Relaxed structures: P212121 Ag2GeO3(011) on P-4m2 CdZnTe2(100) [zincblende (110)]

1 cell of Ag2GeO3(011) on 2 of CdZnTe2(100), with [100] along [010]; the film is strained by +1.5% and −4.8% in the plane and +2.9% along its normal. The learned potential PET-MAD placed the film on the substrate, for up to three pairs of terminations. DFT then relaxed up to 6 Å on each side of the interface, with the rest of the substrate held and the rest of the film rigid, and the same atoms of each slab alone.

The interface (32 Ag, 10 Cd, 16 Ge, 48 O, 20 Te and 10 Zn atoms), relaxed in r2SCAN+rVV10:
136
Lattice="4.4305 0 0 0 12.7613 0 0 0 57.6" pbc="T T F"
Te 4.429 1.645 6.527
Te 4.429 8.025 6.527
Zn 2.212 2.778 7.316
Zn 2.212 9.159 7.316
Cd 0.002 0.088 8.871
Cd 0.002 6.468 8.871
Te 2.215 4.718 9.041
Te 2.215 11.098 9.041
Te 0 1.727 11.196
Zn 2.215 3.19 11.196
Te 0 8.108 11.196
Zn 2.215 9.571 11.196
Cd 0 0 13.411
Te 2.215 4.653 13.411
Cd 0 6.381 13.411
Te 2.215 11.034 13.411
Te 0 1.727 15.626
Zn 2.215 3.19 15.626
Te 0 8.108 15.626
Zn 2.215 9.571 15.626
Cd 0 0 17.842
Te 2.215 4.653 17.842
Cd 0 6.381 17.842
Te 2.215 11.034 17.842
Te 0 1.727 20.057
Zn 2.215 3.19 20.057
Te 0 8.108 20.057
Zn 2.215 9.571 20.057
Te 2.226 4.728 22.187
Cd 0.011 6.465 22.349
Te 2.207 11.039 22.259
Cd 4.42 12.748 22.274
Zn 2.205 3.195 24.307
Te 4.416 1.709 24.492
Zn 2.278 9.683 24.527
Te 0.05 8.208 24.586
Te 1.986 4.611 26.45
Cd 4.143 6.359 26.655
Te 2.273 11.127 26.765
Cd 0.065 0.328 26.936
Ag 3.72 3.309 27.991
Ag 4.403 10.585 28.408
O 3.696 7.256 28.637
O 0.355 1.472 28.801
O 0.601 4.793 29.268
Ag 2.388 8.853 29.329
Ge 4.314 6.219 29.891
O 3.066 12.379 29.959
Ag 1.92 3.463 30.247
Ge 4.13 0.984 30.337
O 1.14 10.383 30.37
O 0.974 7.289 30.82
O 3.175 5.621 31.123
Ge 1.946 11.716 31.166
O 3.358 2.244 31.275
O 0.856 0.318 31.518
Ag 4.108 9.38 31.694
Ge 2.022 6.566 32.069
Ag 0.092 3.817 32.392
O 2.689 11.219 32.643
O 2.838 7.92 32.809
Ag 2.064 1.928 33.214
O 1.211 5.531 33.181
Ag 1.599 9.354 33.821
Ag 3.812 12.549 33.867
Ag 4.261 7.17 34.374
O 3.482 3.542 34.567
O 0.661 1.205 34.917
O 0.441 10.658 35.051
Ag 2.36 5.215 35.3
Ge 4.271 2.524 35.713
O 2.965 8.787 35.989
Ag 1.892 12.428 36.053
O 1.079 6.733 36.215
Ge 4.109 10.065 36.48
O 0.976 3.468 36.707
O 3.191 1.792 36.932
Ge 1.894 7.956 37.157
O 3.288 11.286 37.419
Ag 4.109 5.592 37.586
O 0.748 9.233 37.648
Ge 2.054 2.734 37.927
Ag 0.137 0.043 38.34
O 2.663 7.359 38.581
O 2.875 4.053 38.723
O 1.267 1.715 39.072
Ag 2.045 10.852 39.264
Ag 1.599 5.475 39.771
Ag 3.812 8.67 39.816
Ag 4.261 3.292 40.323
O 3.482 12.425 40.516
O 0.661 10.088 40.867
O 0.441 6.78 41.001
Ag 2.36 1.337 41.249
Ge 4.271 11.407 41.662
O 2.965 4.908 41.938
Ag 1.892 8.549 42.003
O 1.079 2.855 42.164
Ge 4.109 6.186 42.429
O 0.976 12.351 42.656
O 3.191 10.675 42.881
Ge 1.894 4.078 43.106
O 3.288 7.407 43.368
Ag 4.109 1.714 43.536
O 0.748 5.354 43.598
Ge 2.054 11.617 43.876
Ag 0.137 8.926 44.289
O 2.663 3.481 44.53
O 2.875 0.174 44.672
O 1.267 10.598 45.021
Ag 2.045 6.973 45.213
Ag 1.599 1.597 45.72
Ag 3.812 4.792 45.765
Ag 4.262 12.155 46.321
O 3.594 8.643 46.57
O 0.654 6.226 46.751
O 0.325 2.851 46.887
Ag 2.353 10.221 47.286
Ge 4.312 7.51 47.655
Ag 1.854 4.67 47.822
O 2.861 0.97 47.954
O 1.053 11.71 48.23
Ge 3.991 2.287 48.322
O 1.06 8.289 48.736
O 3.223 6.669 48.77
Ge 1.771 0.235 49.184
O 3.21 3.567 49.227
Ag 4.303 10.238 49.427
O 0.63 1.561 49.522
Ge 2.13 7.478 49.963
Ag 0.07 4.992 50.108
O 2.983 8.749 50.759
O 2.375 12.717 50.762
Ag 1.804 3.03 50.929
O 1.501 6.21 50.927
Ag 2.29 10.678 51.062

The strained slab of P212121 Ag2GeO3(011) alone (32 Ag, 16 Ge and 48 O atoms), relaxed in r2SCAN+rVV10:
96
Lattice="4.4305 0 0 0 12.7613 0 0 0 35.84" pbc="T T F"
Ag 0.085 3.46 6.674
O 3.713 7.92 6.785
Ag 4.014 11.155 6.778
O 0.773 5.4 6.95
O 0.187 1.415 6.971
Ag 2.305 9.164 7.599
Ge 4.354 6.664 7.758
O 2.847 12.589 8.195
Ag 2.096 3.925 8.303
Ge 3.997 1.144 8.544
O 0.995 10.58 8.477
O 1.021 7.488 8.936
O 3.285 5.856 8.983
Ge 1.779 11.857 9.389
O 3.266 2.43 9.491
O 0.646 0.404 9.775
Ag 4.072 9.485 9.886
Ge 2.103 6.644 10.056
Ag 0.14 3.924 10.44
O 2.552 11.278 10.814
O 2.886 7.923 10.956
O 1.385 5.508 11.14
Ag 2.053 1.984 11.399
Ag 1.603 9.35 11.945
Ag 3.816 12.545 11.991
Ag 4.265 7.167 12.498
O 3.486 3.538 12.691
O 0.665 1.201 13.041
O 0.445 10.654 13.175
Ag 2.363 5.211 13.424
Ge 4.274 2.521 13.837
O 2.968 8.783 14.113
Ag 1.895 12.424 14.178
O 1.082 6.73 14.339
Ge 4.112 10.061 14.604
O 0.979 3.464 14.831
O 3.194 1.788 15.056
Ge 1.898 7.952 15.281
O 3.291 11.282 15.543
Ag 4.113 5.588 15.71
O 0.751 9.229 15.773
Ge 2.058 2.73 16.051
Ag 0.14 0.039 16.464
O 2.667 7.356 16.705
O 2.878 4.049 16.847
O 1.271 1.711 17.196
Ag 2.048 10.848 17.388
Ag 1.603 5.471 17.895
Ag 3.816 8.666 17.94
Ag 4.265 3.288 18.447
O 3.486 12.421 18.64
O 0.665 10.084 18.991
O 0.445 6.776 19.125
Ag 2.363 1.333 19.373
Ge 4.274 11.403 19.786
O 2.968 4.904 20.062
Ag 1.895 8.546 20.127
O 1.082 2.851 20.288
Ge 4.112 6.183 20.553
O 0.979 12.347 20.78
O 3.194 10.671 21.005
Ge 1.898 4.074 21.23
O 3.291 7.404 21.492
Ag 4.113 1.71 21.66
O 0.751 5.351 21.722
Ge 2.058 11.613 22
Ag 0.14 8.922 22.413
O 2.667 3.477 22.654
O 2.878 0.171 22.797
O 1.271 10.594 23.146
Ag 2.048 6.97 23.337
Ag 1.603 1.593 23.844
Ag 3.816 4.788 23.889
Ag 4.265 12.152 24.445
O 3.598 8.639 24.695
O 0.658 6.222 24.875
O 0.328 2.848 25.011
Ag 2.357 10.217 25.41
Ge 4.316 7.506 25.779
Ag 1.858 4.666 25.946
O 2.864 0.966 26.078
Ge 3.994 2.283 26.446
O 1.057 11.707 26.354
O 3.227 6.665 26.894
O 1.063 8.285 26.86
Ge 1.775 0.232 27.308
O 3.214 3.563 27.351
O 0.633 1.558 27.647
Ag 4.306 10.234 27.551
Ge 2.134 7.475 28.087
Ag 0.074 4.989 28.232
O 2.986 8.745 28.883
O 2.378 12.713 28.886
Ag 1.807 3.027 29.053
O 1.504 6.206 29.051
Ag 2.294 10.674 29.186

The interface (32 Ag, 10 Cd, 16 Ge, 48 O, 20 Te and 10 Zn atoms), relaxed in r2SCAN+rVV10:
136
Lattice="4.4305 0 0 0 12.7613 0 0 0 57.6" pbc="T T F"
Te 2.211 4.465 6.695
Te 2.211 10.846 6.695
Cd 4.427 5.92 7.414
Cd 4.427 12.3 7.414
Zn 2.213 3.23 9.001
Zn 2.213 9.61 9.001
Te 4.428 1.747 9.06
Te 4.428 8.128 9.06
Cd 0 0 11.264
Te 2.215 4.653 11.264
Cd 0 6.381 11.264
Te 2.215 11.034 11.264
Te 0 1.727 13.479
Zn 2.215 3.19 13.479
Te 0 8.108 13.479
Zn 2.215 9.571 13.479
Cd 0 0 15.695
Te 2.215 4.653 15.695
Cd 0 6.381 15.695
Te 2.215 11.034 15.695
Te 0 1.727 17.91
Zn 2.215 3.19 17.91
Te 0 8.108 17.91
Zn 2.215 9.571 17.91
Cd 0 0 20.125
Te 2.215 4.653 20.125
Cd 0 6.381 20.125
Te 2.215 11.034 20.125
Te 0.009 1.812 22.28
Te 4.407 8.061 22.343
Zn 2.187 9.524 22.33
Zn 2.224 3.256 22.382
Cd 4.415 0.006 24.369
Te 2.202 11.101 24.474
Cd 0.034 6.358 24.605
Te 2.23 4.615 24.689
Te 4.346 8.44 26.505
Te 4.262 1.423 26.778
Zn 2.07 3.023 26.825
Zn 2.071 9.93 26.847
Ag 1.86 7.132 27.611
Ag 2.074 0.292 28.278
O 1.657 3.644 28.61
O 2.657 10.441 28.57
O 3.286 5.998 28.718
Ag 0.226 2.227 29.531
Ge 2.378 4.854 29.618
Ag 4.294 7.785 29.579
O 0.817 11.758 29.955
Ge 1.932 10.395 30.141
O 3.193 0.807 30.404
O 1.237 5.709 30.695
O 3.425 4.003 30.78
O 1.206 8.979 30.856
Ge 4.1 12.302 31.18
O 3.079 10.861 31.438
Ag 1.979 1.973 31.76
Ge 0.099 4.938 31.82
Ag 2.541 7.627 31.977
O 0.403 0.046 32.655
O 0.89 3.65 32.702
O 3.784 6.093 32.853
Ag 0.146 9.393 33.039
Ag 4.091 2.124 33.644
Ag 1.873 11.69 33.69
Ag 2.323 4.307 34.197
O 1.544 7.935 34.39
O 3.153 10.273 34.74
O 2.933 0.819 34.874
Ag 0.421 6.262 35.123
Ge 2.332 8.953 35.536
O 1.026 2.691 35.812
Ag 4.384 11.811 35.876
O 3.571 4.744 36.037
Ge 2.17 1.413 36.303
O 3.467 8.009 36.529
O 1.252 9.685 36.755
Ge 4.386 3.521 36.979
O 1.349 0.192 37.242
Ag 2.17 5.885 37.409
O 3.24 2.244 37.471
Ge 0.116 8.743 37.749
Ag 2.628 11.434 38.163
O 0.724 4.118 38.404
O 0.936 7.424 38.546
O 3.759 9.762 38.895
Ag 0.106 0.625 39.087
Ag 1.873 2.807 39.639
Ag 4.091 6.002 39.593
Ag 2.323 8.185 40.146
O 1.544 11.814 40.339
O 3.153 1.39 40.689
O 2.933 4.697 40.823
Ag 0.421 10.141 41.072
Ge 2.332 0.07 41.485
Ag 4.384 2.928 41.826
O 1.026 6.569 41.761
O 3.571 8.622 41.987
Ge 2.17 5.291 42.252
O 3.467 11.887 42.479
O 1.252 0.802 42.704
Ge 4.386 7.4 42.929
O 1.349 4.07 43.191
O 3.24 6.123 43.42
Ag 2.17 9.764 43.358
Ge 0.116 12.622 43.699
Ag 2.628 2.551 44.112
O 0.724 7.996 44.353
O 0.936 11.303 44.495
O 3.759 0.879 44.844
Ag 0.106 4.504 45.036
Ag 4.091 9.881 45.543
Ag 1.873 6.685 45.588
Ag 2.323 12.083 46.144
O 1.655 2.834 46.393
O 3.146 5.252 46.573
O 2.816 8.626 46.71
Ag 0.414 1.257 47.109
Ge 2.373 3.967 47.478
Ag 4.346 6.808 47.645
O 0.922 10.507 47.776
Ge 2.052 9.191 48.144
O 3.545 12.528 48.053
O 3.551 3.189 48.558
O 1.284 4.808 48.592
Ge 4.263 11.242 49.007
O 1.272 7.91 49.05
Ag 2.364 1.24 49.25
O 3.122 9.916 49.345
Ge 0.192 3.999 49.786
Ag 2.562 6.485 49.931
O 1.044 2.728 50.582
O 0.436 11.522 50.585
O 3.992 5.267 50.75
Ag 4.295 8.447 50.752
Ag 0.351 0.8 50.885

The interface (32 Ag, 10 Cd, 16 Ge, 48 O, 20 Te and 10 Zn atoms), relaxed in r2SCAN+rVV10:
136
Lattice="4.4305 0 0 0 12.7613 0 0 0 60.48" pbc="T T F"
Te 2.211 4.465 7.932
Te 2.211 10.846 7.932
Cd 4.427 5.92 8.651
Cd 4.427 12.3 8.651
Zn 2.213 3.23 10.237
Zn 2.213 9.61 10.237
Te 4.428 1.747 10.297
Te 4.428 8.128 10.297
Cd 0 0 12.501
Te 2.215 4.653 12.501
Cd 0 6.381 12.501
Te 2.215 11.034 12.501
Te 0 1.727 14.716
Zn 2.215 3.19 14.716
Te 0 8.108 14.716
Zn 2.215 9.571 14.716
Cd 0 0 16.931
Te 2.215 4.653 16.931
Cd 0 6.381 16.931
Te 2.215 11.034 16.931
Te 0 1.727 19.146
Zn 2.215 3.19 19.146
Te 0 8.108 19.146
Zn 2.215 9.571 19.146
Cd 0 0 21.362
Te 2.215 4.653 21.362
Cd 0 6.381 21.362
Te 2.215 11.034 21.362
Te 4.337 1.754 23.523
Zn 2.117 3.21 23.599
Te 0.056 8.136 23.552
Zn 2.281 9.591 23.602
Cd 4.335 6.232 25.592
Cd 0.019 0.151 25.769
Te 2.167 11.086 25.84
Te 2.123 4.571 25.852
Te 3.857 8 27.772
Zn 1.667 9.465 27.991
Te 0.087 1.688 28.1
Zn 2.292 3.028 28.133
Ag 3.757 11.669 28.295
Ag 3.318 5.858 29.219
O 0.942 10.319 29.612
O 2.39 3.911 29.859
O 2.517 12.667 29.944
Ag 4.143 8.628 30.55
Ge 1.705 11.415 30.767
Ag 3.725 1.44 30.953
O 0.387 5.309 31.123
Ge 1.532 3.987 31.375
O 2.807 7.165 31.527
O 2.785 10.405 31.777
O 0.566 12.094 31.946
O 0.783 2.591 32.098
Ge 3.693 5.924 32.358
O 2.639 4.517 32.679
Ag 1.489 8.331 32.781
Ge 3.866 11.184 32.976
Ag 1.976 1.143 33.247
O 0.02 6.463 33.801
O 0.256 9.866 33.78
O 3.088 12.248 34.084
Ag 4 2.928 34.216
Ag 3.484 8.365 34.819
Ag 1.267 5.17 34.864
Ag 1.716 10.548 35.371
O 0.937 1.415 35.565
O 2.546 3.753 35.915
O 2.326 7.061 36.049
Ag 4.245 12.504 36.298
Ge 1.725 2.433 36.711
O 0.419 8.932 36.987
Ag 3.777 5.291 37.051
O 2.964 10.985 37.212
Ge 1.563 7.654 37.477
O 2.861 1.489 37.704
O 0.645 3.165 37.929
Ge 3.779 9.762 38.154
O 0.742 6.433 38.417
O 2.633 8.486 38.646
Ag 1.564 12.127 38.584
Ge 3.939 2.224 38.924
Ag 2.022 4.915 39.337
O 0.118 10.359 39.578
O 0.33 0.905 39.721
O 3.152 3.243 40.07
Ag 3.93 6.867 40.261
Ag 1.267 9.049 40.813
Ag 3.484 12.244 40.768
Ag 1.716 1.665 41.321
O 0.937 5.294 41.514
O 2.546 7.631 41.864
O 2.326 10.939 41.998
Ag 4.245 3.621 42.247
Ge 1.725 6.311 42.66
O 0.419 0.049 42.936
Ag 3.777 9.169 43
O 2.964 2.102 43.161
Ge 1.563 11.532 43.427
O 2.861 5.367 43.654
O 0.645 7.044 43.879
Ge 3.779 0.88 44.103
O 0.742 10.311 44.366
Ag 1.564 3.244 44.533
O 2.633 12.364 44.595
Ge 3.939 6.102 44.873
Ag 2.022 8.793 45.287
O 0.118 1.476 45.528
O 0.33 4.783 45.67
O 3.152 7.121 46.019
Ag 3.93 10.745 46.211
Ag 3.484 3.361 46.717
Ag 1.267 0.166 46.763
Ag 1.703 5.483 47.361
O 0.915 9.056 47.436
O 2.508 11.467 47.778
O 2.255 2.11 47.909
Ag 4.173 7.405 48.198
Ge 1.692 10.126 48.535
Ag 3.763 0.261 48.857
O 0.43 3.947 49.063
O 2.929 5.926 49.271
Ge 1.526 2.564 49.415
O 2.818 9.194 49.557
O 0.606 10.844 49.745
O 0.747 1.25 50.224
Ge 3.706 4.644 50.213
Ag 1.482 7.185 50.404
O 2.607 3.309 50.6
Ge 3.934 9.899 50.765
Ag 2.06 12.604 51.113
O 0.176 8.518 51.599
O 4.114 5.192 51.822
O 3.276 11.029 51.932
Ag 1.826 5.172 52.258
Ag 1.736 9.649 52.541

The strained slab of P212121 Ag2GeO3(011) alone (32 Ag, 16 Ge and 48 O atoms), relaxed in r2SCAN+rVV10:
96
Lattice="4.4305 0 0 0 12.7613 0 0 0 38.4" pbc="T T F"
Ag 3.92 11.644 7.438
Ag 4.062 3.366 7.725
O 1.046 10.276 8.067
O 1.92 3.349 8.186
O 2.368 0.026 8.404
Ag 4.255 8.7 8.893
Ge 1.696 11.405 9.235
O 0.389 5.23 9.394
Ag 3.674 1.36 9.593
Ge 1.484 3.891 9.787
O 2.938 7.275 9.765
O 2.8 10.451 10.244
O 0.574 12.111 10.431
Ge 3.728 5.963 10.576
O 0.692 2.609 10.713
O 2.641 4.576 10.941
Ag 1.536 8.27 11.136
Ge 3.887 11.171 11.454
Ag 1.931 1.129 11.803
O 0.035 6.439 12.071
O 0.282 9.829 12.2
Ag 3.907 3.043 12.636
O 3.111 12.235 12.559
Ag 3.468 8.374 13.227
Ag 1.25 5.179 13.272
Ag 1.7 10.557 13.78
O 0.921 1.424 13.973
O 2.53 3.761 14.323
O 2.31 7.069 14.457
Ag 4.228 12.512 14.706
Ge 1.709 2.442 15.119
O 0.403 8.941 15.395
Ag 3.761 5.3 15.459
O 2.948 10.994 15.62
Ge 1.547 7.663 15.886
O 2.844 1.498 16.112
O 0.629 3.174 16.338
Ge 3.763 9.771 16.562
O 0.726 6.442 16.825
Ag 1.547 12.136 16.992
O 2.616 8.495 17.054
Ge 3.923 2.232 17.332
Ag 2.005 4.923 17.746
O 0.101 10.368 17.987
O 0.313 0.913 18.129
O 3.136 3.251 18.478
Ag 3.913 6.876 18.669
Ag 1.25 9.057 19.222
Ag 3.468 12.252 19.176
Ag 1.7 1.674 19.729
O 0.921 5.303 19.922
O 2.53 7.64 20.272
O 2.31 10.948 20.406
Ag 4.228 3.63 20.655
Ge 1.709 6.32 21.068
O 0.403 0.058 21.344
Ag 3.761 9.178 21.409
O 2.948 2.111 21.57
Ge 1.547 11.541 21.835
O 2.844 5.376 22.062
O 0.629 7.053 22.287
Ge 3.763 0.888 22.512
O 0.726 10.32 22.774
Ag 1.547 3.253 22.941
O 2.616 12.373 23.003
Ge 3.923 6.111 23.282
Ag 2.005 8.802 23.695
O 0.101 1.485 23.936
O 0.313 4.792 24.078
O 3.136 7.13 24.427
Ag 3.913 10.754 24.619
Ag 3.468 3.369 25.126
Ag 1.25 0.174 25.171
Ag 1.686 5.492 25.77
O 0.898 9.065 25.844
O 2.491 11.476 26.187
O 2.238 2.118 26.317
Ag 4.157 7.414 26.606
Ge 1.676 10.135 26.943
Ag 3.747 0.27 27.265
O 0.413 3.955 27.471
O 2.913 5.934 27.679
Ge 1.509 2.573 27.823
O 2.801 9.203 27.965
O 0.589 10.853 28.153
O 0.73 1.258 28.632
Ge 3.689 4.653 28.621
Ag 1.466 7.194 28.812
O 2.59 3.318 29.008
Ge 3.918 9.908 29.173
Ag 2.044 12.613 29.521
O 0.16 8.527 30.008
O 4.098 5.201 30.23
O 3.26 11.037 30.34
Ag 1.81 5.181 30.667
Ag 1.719 9.658 30.95
